Relaxed structures from a DFT study of CH3NHCH adsorbed on Ni(111)

They can include metastable forms and reference structures, such as a clean host or a free molecule. Learned potentials proposed many of the starting structures, and made any amorphous part.

A slab (C2H5NNi64, net moment 38.5 μB), relaxed in rev-vdW-DF2 with the first 32 atoms held:
72
Lattice="9.8909 0 0 -4.9455 8.5658 0 0 0 22.5" pbc="T T F"
Ni 0 0 6
Ni 2.473 0 6
Ni 4.946 0 6
Ni 7.418 0 6
Ni -1.236 2.141 6
Ni 1.236 2.141 6
Ni 3.709 2.141 6
Ni 6.182 2.141 6
Ni -2.473 4.283 6
Ni 0 4.283 6
Ni 2.473 4.283 6
Ni 4.946 4.283 6
Ni -3.709 6.424 6
Ni -1.236 6.424 6
Ni 1.236 6.424 6
Ni 3.709 6.424 6
Ni 0 1.428 8.019
Ni 2.473 1.428 8.019
Ni 4.946 1.428 8.019
Ni 7.418 1.428 8.019
Ni -1.236 3.569 8.019
Ni 1.236 3.569 8.019
Ni 3.709 3.569 8.019
Ni 6.182 3.569 8.019
Ni -2.473 5.71 8.019
Ni 0 5.71 8.019
Ni 2.473 5.71 8.019
Ni 4.946 5.71 8.019
Ni -3.709 7.852 8.019
Ni -1.236 7.852 8.019
Ni 1.236 7.852 8.019
Ni 3.709 7.852 8.019
Ni 1.236 0.707 10.046
Ni 3.714 0.713 10.024
Ni 6.189 0.715 10.023
Ni 8.668 0.714 10.05
Ni 0.006 2.844 10.035
Ni 2.469 2.843 10.04
Ni 4.95 2.849 10.033
Ni 7.432 2.844 10.044
Ni -1.235 4.989 10.027
Ni 1.244 4.988 10.028
Ni 3.716 4.99 10.026
Ni 6.184 4.989 10.025
Ni -2.47 7.133 10.025
Ni 0.007 7.134 10.031
Ni 2.483 7.135 10.024
Ni 4.952 7.15 10.052
Ni 3.704 2.134 12.03
Ni 6.193 2.136 12.03
Ni 0.006 4.321 12.012
Ni 2.479 4.274 12.022
Ni 4.948 4.271 12.03
Ni 7.416 4.281 12.027
Ni -3.691 6.395 12.02
Ni -1.227 6.421 12.028
Ni 1.244 6.421 12.029
Ni 3.706 6.4 12.021
Ni -2.43 8.548 12.006
Ni 0.009 8.564 12.028
Ni 2.448 8.551 12
Ni 1.227 2.135 12.121
Ni -1.228 2.167 12.127
Ni 4.964 8.501 12.133
C -0.018 1.828 13.537
N -0.07 0.457 14.036
H 0.161 2.571 14.34
H 8.881 0.219 14.375
H 1.946 0.25 14.601
C 0.95 0.073 15.031
H -4.102 7.571 15.262
H 0.837 0.674 15.95

A slab (C2H5NNi64, net moment 38.2 μB), relaxed in rev-vdW-DF2 with the first 32 atoms held:
72
Lattice="9.8909 0 0 -4.9455 8.5658 0 0 0 22.5" pbc="T T F"
Ni 0 0 6
Ni 2.473 0 6
Ni 4.946 0 6
Ni 7.418 0 6
Ni -1.236 2.141 6
Ni 1.236 2.141 6
Ni 3.709 2.141 6
Ni 6.182 2.141 6
Ni -2.473 4.283 6
Ni 0 4.283 6
Ni 2.473 4.283 6
Ni 4.946 4.283 6
Ni -3.709 6.424 6
Ni -1.236 6.424 6
Ni 1.236 6.424 6
Ni 3.709 6.424 6
Ni 0 1.428 8.019
Ni 2.473 1.428 8.019
Ni 4.946 1.428 8.019
Ni 7.418 1.428 8.019
Ni -1.236 3.569 8.019
Ni 1.236 3.569 8.019
Ni 3.709 3.569 8.019
Ni 6.182 3.569 8.019
Ni -2.473 5.71 8.019
Ni 0 5.71 8.019
Ni 2.473 5.71 8.019
Ni 4.946 5.71 8.019
Ni -3.709 7.852 8.019
Ni -1.236 7.852 8.019
Ni 1.236 7.852 8.019
Ni 3.709 7.852 8.019
Ni 1.231 0.707 10.042
Ni 3.711 0.716 10.025
Ni 0.007 2.848 10.024
Ni 7.42 2.849 10.024
Ni 2.475 2.855 10.034
Ni 4.946 2.852 10.026
Ni -1.232 4.993 10.031
Ni 1.245 4.994 10.025
Ni 3.712 5.006 10.04
Ni 6.182 4.994 10.027
Ni -2.47 7.14 10.026
Ni 0.005 7.139 10.025
Ni 2.479 7.143 10.047
Ni 4.943 7.138 10.035
Ni 6.199 0.704 10.053
Ni 8.658 0.703 10.05
Ni 2.483 0.002 12.027
Ni 4.923 0.002 12.02
Ni 1.236 2.135 12.03
Ni 3.706 2.146 12.03
Ni -1.228 2.171 12.001
Ni 6.171 2.159 12.021
Ni -2.467 4.279 12.029
Ni 0.007 4.277 12.029
Ni 2.48 4.291 12.03
Ni 4.947 4.282 12.024
Ni -3.667 6.399 12.013
Ni -1.232 6.419 12.028
Ni 1.213 6.399 12.006
Ni 7.364 0.02 12.137
Ni 3.721 6.434 12.123
Ni -4.913 8.547 12.125
C 4.096 7.659 13.535
N 2.934 8.393 14.035
H 4.661 7.149 14.34
H 8.15 0.757 14.378
H 1.755 6.747 14.608
C 2.097 7.701 15.034
H 1.222 8.325 15.264
H 2.675 7.505 15.953

A slab (C2H5NNi64, net moment 38.4 μB), relaxed in rev-vdW-DF2 with the first 32 atoms held:
72
Lattice="9.8909 0 0 -4.9455 8.5658 0 0 0 22.5" pbc="T T F"
Ni 0 0 6
Ni 2.473 0 6
Ni 4.946 0 6
Ni 7.418 0 6
Ni -1.236 2.141 6
Ni 1.236 2.141 6
Ni 3.709 2.141 6
Ni 6.182 2.141 6
Ni -2.473 4.283 6
Ni 0 4.283 6
Ni 2.473 4.283 6
Ni 4.946 4.283 6
Ni -3.709 6.424 6
Ni -1.236 6.424 6
Ni 1.236 6.424 6
Ni 3.709 6.424 6
Ni 0 1.428 8.019
Ni 2.473 1.428 8.019
Ni 4.946 1.428 8.019
Ni 7.418 1.428 8.019
Ni -1.236 3.569 8.019
Ni 1.236 3.569 8.019
Ni 3.709 3.569 8.019
Ni 6.182 3.569 8.019
Ni -2.473 5.71 8.019
Ni 0 5.71 8.019
Ni 2.473 5.71 8.019
Ni 4.946 5.71 8.019
Ni -3.709 7.852 8.019
Ni -1.236 7.852 8.019
Ni 1.236 7.852 8.019
Ni 3.709 7.852 8.019
Ni 3.714 0.72 10.037
Ni 6.184 0.711 10.03
Ni 8.66 0.711 10.029
Ni 0.016 2.846 10.047
Ni 4.944 2.848 10.035
Ni 2.476 2.853 10.039
Ni 7.424 2.853 10.03
Ni -1.228 4.992 10.02
Ni 1.251 4.988 10.041
Ni 3.709 4.989 10.033
Ni 6.186 4.992 10.022
Ni -2.467 7.138 10.023
Ni 0.007 7.136 10.035
Ni 2.477 7.132 10.031
Ni 4.952 7.134 10.028
Ni 1.244 0.725 10.051
Ni 4.949 0.003 12.033
Ni 6.191 2.133 12.028
Ni 8.64 2.134 12.023
Ni -2.465 4.28 12.026
Ni -0.016 4.301 12.002
Ni 4.981 4.296 12.007
Ni -3.701 6.419 12.025
Ni -1.23 6.418 12.029
Ni 1.244 6.418 12.034
Ni 3.716 6.428 12.028
Ni -2.456 8.529 12.007
Ni 4.937 8.542 12.022
Ni 2.471 8.558 12.031
Ni 1.2 2.101 12.139
Ni 3.711 2.146 12.117
Ni 2.499 4.291 12.121
C 2.865 3.095 13.536
N 1.654 2.443 14.033
H 3.58 3.353 14.342
H 0.982 3.136 14.386
H 2.503 0.599 14.589
C 1.846 1.366 15.024
H 0.873 0.915 15.258
H 2.31 1.765 15.942

A slab (C2H5NNi64, net moment 38.5 μB), relaxed in rev-vdW-DF2 with the first 32 atoms held:
72
Lattice="9.8909 0 0 -4.9455 8.5658 0 0 0 22.5" pbc="T T F"
Ni 0 0 6
Ni 2.473 0 6
Ni 4.946 0 6
Ni 7.418 0 6
Ni -1.236 2.141 6
Ni 1.236 2.141 6
Ni 3.709 2.141 6
Ni 6.182 2.141 6
Ni -2.473 4.283 6
Ni 0 4.283 6
Ni 2.473 4.283 6
Ni 4.946 4.283 6
Ni -3.709 6.424 6
Ni -1.236 6.424 6
Ni 1.236 6.424 6
Ni 3.709 6.424 6
Ni 0 1.428 8.019
Ni 2.473 1.428 8.019
Ni 4.946 1.428 8.019
Ni 7.418 1.428 8.019
Ni -1.236 3.569 8.019
Ni 1.236 3.569 8.019
Ni 3.709 3.569 8.019
Ni 6.182 3.569 8.019
Ni -2.473 5.71 8.019
Ni 0 5.71 8.019
Ni 2.473 5.71 8.019
Ni 4.946 5.71 8.019
Ni -3.709 7.852 8.019
Ni -1.236 7.852 8.019
Ni 1.236 7.852 8.019
Ni 3.709 7.852 8.019
Ni 1.238 0.721 10.036
Ni 3.709 0.709 10.025
Ni 6.184 0.712 10.032
Ni 8.66 0.712 10.027
Ni 0.006 2.853 10.036
Ni 2.475 2.855 10.032
Ni 4.95 2.858 10.024
Ni 7.422 2.857 10.03
Ni 1.242 4.992 10.037
Ni 3.701 4.99 10.042
Ni 6.182 4.998 10.03
Ni -2.474 7.136 10.029
Ni 0.001 7.133 10.03
Ni 2.477 7.134 10.027
Ni 4.946 7.137 10.031
Ni -1.222 4.988 10.056
Ni 0.001 0.005 12.026
Ni 2.471 0.004 12.026
Ni 4.944 0.002 12.031
Ni 3.74 2.124 12.007
Ni 6.179 2.141 12.031
Ni 8.623 2.121 12.018
Ni 4.942 4.282 12.028
Ni 7.395 4.286 12.029
Ni -1.251 6.443 12.028
Ni 3.707 6.421 12.027
Ni 6.175 6.429 12.031
Ni 1.239 6.462 12.016
Ni 2.475 8.565 12.029
Ni 1.24 2.145 12.09
Ni -0.033 4.299 12.088
Ni 2.476 4.274 12.112
C 1.271 3.563 13.455
H 0.31 4.167 13.755
H 2.605 2.576 14.617
N 1.761 3.149 14.652
C 1.025 3.195 15.904
H 0.408 4.103 15.929
H 0.366 2.316 16.013
H 1.73 3.22 16.745

A slab (C2H5NNi64, net moment 38.4 μB), relaxed in rev-vdW-DF2 with the first 32 atoms held:
72
Lattice="9.8909 0 0 -4.9455 8.5658 0 0 0 22.5" pbc="T T F"
Ni 0 0 6
Ni 2.473 0 6
Ni 4.946 0 6
Ni 7.418 0 6
Ni -1.236 2.141 6
Ni 1.236 2.141 6
Ni 3.709 2.141 6
Ni 6.182 2.141 6
Ni -2.473 4.283 6
Ni 0 4.283 6
Ni 2.473 4.283 6
Ni 4.946 4.283 6
Ni -3.709 6.424 6
Ni -1.236 6.424 6
Ni 1.236 6.424 6
Ni 3.709 6.424 6
Ni 0 1.428 8.019
Ni 2.473 1.428 8.019
Ni 4.946 1.428 8.019
Ni 7.418 1.428 8.019
Ni -1.236 3.569 8.019
Ni 1.236 3.569 8.019
Ni 3.709 3.569 8.019
Ni 6.182 3.569 8.019
Ni -2.473 5.71 8.019
Ni 0 5.71 8.019
Ni 2.473 5.71 8.019
Ni 4.946 5.71 8.019
Ni -3.709 7.852 8.019
Ni -1.236 7.852 8.019
Ni 1.236 7.852 8.019
Ni 3.709 7.852 8.019
Ni 1.24 0.716 10.026
Ni 3.714 0.716 10.029
Ni 6.189 0.711 10.036
Ni 8.654 0.714 10.032
Ni -0.008 2.849 10.041
Ni 2.473 2.857 10.029
Ni 7.425 2.85 10.037
Ni -1.232 4.993 10.027
Ni 1.237 4.996 10.032
Ni 3.708 4.995 10.029
Ni 6.182 4.992 10.029
Ni -2.47 7.137 10.032
Ni 0.005 7.137 10.027
Ni 2.474 7.149 10.04
Ni 4.945 7.135 10.025
Ni 4.961 2.846 10.056
Ni 1.233 2.143 12.026
Ni 3.686 2.145 12.028
Ni -2.469 4.318 12.015
Ni -0.004 4.277 12.028
Ni 2.466 4.287 12.033
Ni 4.931 4.301 12.028
Ni -3.709 6.425 12.028
Ni -1.233 6.422 12.029
Ni 1.239 6.43 12.027
Ni 3.706 6.426 12.024
Ni -0.029 8.545 12.017
Ni -4.917 8.55 12.008
Ni -2.473 8.565 12.029
Ni 7.427 0.007 12.107
Ni 8.656 2.127 12.115
Ni 6.152 2.158 12.08
C 7.444 1.395 13.479
H 6.475 2.03 13.71
H -0.016 0.553 14.456
N 7.87 1.116 14.74
H 3.838 7.777 14.912
C 9.008 0.278 15.081
H 7.309 1.448 15.522
H 9.263 0.439 16.137
